Relaxed structures: Pm-3m TiRu(110) on Fm-3m Ir2P(110)

3 cells of TiRu(110) on 2 of Ir2P(110), with [1-11] along [001]; the film is strained by +4.2% and +4.2% in the plane and −2.9% along its normal. The learned potential PET-MAD placed the film on the substrate, for up to three pairs of terminations. DFT then relaxed up to 6 Å on each side of the interface, with the rest of the substrate held and the rest of the film rigid, and the same atoms of each slab alone.

The interface (24 Ir, 12 P, 18 Ru and 18 Ti atoms), relaxed in r2SCAN+rVV10:
72
Lattice="0 5.531 0 -7.822 0 0 0 0 35.84" pbc="T T F"
Ir -7.819 1.362 6.776
Ir -3.908 1.362 6.776
P -5.863 2.77 6.76
P -1.952 2.77 6.76
Ir -7.818 4.173 6.778
Ir -3.907 4.173 6.778
P -7.818 0.003 8.662
P -3.907 0.003 8.662
Ir -5.863 1.385 8.696
Ir -1.952 1.385 8.696
Ir -5.864 4.148 8.698
Ir -1.953 4.148 8.698
Ir -7.82 1.382 10.631
Ir -3.909 1.382 10.631
P -5.864 2.767 10.647
P -1.953 2.767 10.647
Ir -7.82 4.149 10.631
Ir -3.909 4.149 10.631
Ir -5.868 1.389 12.602
Ir -1.944 1.361 12.57
Ir -1.957 4.147 12.59
Ir -5.866 4.154 12.611
P -7.812 5.524 12.605
P -3.915 5.528 12.612
Ir -3.891 1.374 14.547
P -1.96 2.73 14.494
Ir -0.01 1.39 14.576
P -5.87 2.802 14.562
Ir -3.889 4.128 14.584
Ir -0.03 4.144 14.588
P -7.801 0.033 16.5
Ir -5.877 4.307 16.524
P -3.838 5.475 16.543
Ir -1.961 1.266 16.553
Ir -5.74 1.524 16.558
Ir -1.934 3.972 16.607
Ti -4.063 1.671 18.504
Ti -6.753 3.168 18.561
Ru -6.767 0.43 18.745
Ru -4.149 4.324 18.673
Ti -1.464 5.273 18.729
Ru -1.466 2.505 18.796
Ru -5.409 2.402 20.714
Ti -2.789 3.344 20.728
Ti -5.398 5.176 20.699
Ru -2.791 0.582 20.759
Ti -0.18 1.495 20.776
Ru -0.183 4.243 20.814
Ti -4.102 1.489 22.825
Ti -6.702 3.344 22.828
Ru -4.107 4.253 22.842
Ti -1.489 5.169 22.836
Ru -6.693 0.572 22.857
Ru -1.5 2.408 22.863
Ru -2.795 0.566 24.902
Ti -0.19 1.489 24.923
Ru -5.402 2.409 24.902
Ti -2.797 3.333 24.923
Ru -0.187 4.253 24.902
Ti -5.404 5.176 24.923
Ru -6.705 0.566 27.019
Ru -1.49 2.41 27.019
Ru -4.097 4.253 27.019
Ti -4.096 1.487 27.086
Ti -6.703 3.33 27.086
Ti -1.489 5.174 27.086
Ru -2.789 0.564 28.966
Ru -5.396 2.408 28.966
Ru -0.182 4.252 28.966
Ti -0.181 1.489 29.094
Ti -2.788 3.333 29.094
Ti -5.396 5.176 29.094

The slab of Fm-3m Ir2P(110) alone (24 Ir and 12 P atoms), relaxed in r2SCAN+rVV10:
36
Lattice="0 5.531 0 -7.822 0 0 0 0 23.04" pbc="T T F"
Ir -7.819 1.362 6.686
Ir -3.908 1.362 6.686
P -5.863 2.77 6.669
P -1.952 2.77 6.669
Ir -7.818 4.173 6.687
Ir -3.907 4.173 6.687
P -7.818 0.003 8.571
P -3.907 0.003 8.571
Ir -5.863 1.385 8.605
Ir -1.952 1.385 8.605
Ir -5.864 4.148 8.607
Ir -1.953 4.148 8.607
Ir -7.82 1.382 10.54
Ir -3.909 1.382 10.54
Ir -7.82 4.149 10.541
Ir -3.909 4.149 10.541
P -5.864 2.767 10.557
P -1.953 2.767 10.557
P -7.82 0.001 12.505
P -3.909 0.001 12.505
Ir -5.864 1.385 12.504
Ir -1.953 1.385 12.504
Ir -5.864 4.149 12.505
Ir -1.954 4.149 12.505
Ir -7.82 1.381 14.455
Ir -3.909 1.381 14.455
P -5.864 2.766 14.453
P -1.954 2.766 14.453
Ir -7.82 4.151 14.456
Ir -3.909 4.151 14.455
P -7.82 0.001 16.411
P -3.909 0.001 16.411
Ir -5.864 1.394 16.362
Ir -1.953 1.394 16.362
Ir -5.864 4.139 16.363
Ir -1.954 4.139 16.363

The strained slab of Pm-3m TiRu(110) alone (18 Ru and 18 Ti atoms), relaxed in r2SCAN+rVV10:
36
Lattice="0 5.531 0 -7.822 0 0 0 0 24" pbc="T T F"
Ti -4.113 1.461 6.824
Ti -6.716 3.301 6.822
Ti -1.504 5.141 6.824
Ru -6.678 0.579 6.936
Ru -1.462 2.424 6.936
Ru -4.074 4.259 6.937
Ti -0.184 1.474 8.841
Ti -2.792 3.317 8.843
Ti -5.399 5.16 8.841
Ru -2.789 0.558 8.882
Ru -5.396 2.401 8.883
Ru -0.181 4.245 8.883
Ru -6.699 0.557 10.974
Ti -4.093 1.476 10.965
Ru -1.484 2.4 10.974
Ti -6.701 3.32 10.965
Ru -4.092 4.244 10.974
Ti -1.486 5.164 10.964
Ru -2.788 0.556 13.024
Ti -0.183 1.479 13.045
Ru -5.396 2.399 13.024
Ti -2.791 3.323 13.045
Ru -0.181 4.243 13.024
Ti -5.398 5.166 13.045
Ru -6.698 0.556 15.141
Ru -1.484 2.4 15.141
Ru -4.091 4.243 15.141
Ti -4.09 1.476 15.208
Ti -6.697 3.32 15.208
Ti -1.482 5.164 15.208
Ru -2.783 0.554 17.089
Ru -5.39 2.398 17.089
Ru -0.175 4.242 17.089
Ti -0.175 1.479 17.217
Ti -2.782 3.323 17.217
Ti -5.389 5.166 17.217
